Relaxed structures from a DFT study of gaseous Zr(NH2); name: amidozirconium

They can include metastable forms and fragments. An ion may have rearranged or come apart. Learned potentials proposed many of the starting structures.

The neutral form of Zr(NH2) (2 H, 1 N and 1 Zr atoms, doublet), relaxed in ωB97X-D3(BJ):
4
pbc="F F F"
Zr 0.477 -0.843 1.493
N -0.054 0.096 -0.173
H 0.253 -0.148 -1.108
H -0.676 0.895 -0.213

The cation of Zr(NH2) (2 H, 1 N and 1 Zr atoms, charge +1, triplet), relaxed in ωB97X-D3(BJ):
4
pbc="F F F"
Zr 0.463 -0.843 1.468
N -0.051 0.091 -0.159
H 0.286 -0.122 -1.095
H -0.699 0.873 -0.213

The anion of Zr(NH2) (2 H, 1 N and 1 Zr atoms, charge -1, triplet), relaxed in ωB97X-D3(BJ):
4
pbc="F F F"
Zr 0.505 -0.879 1.556
N -0.066 0.099 -0.186
H 0.272 -0.103 -1.123
H -0.71 0.883 -0.247
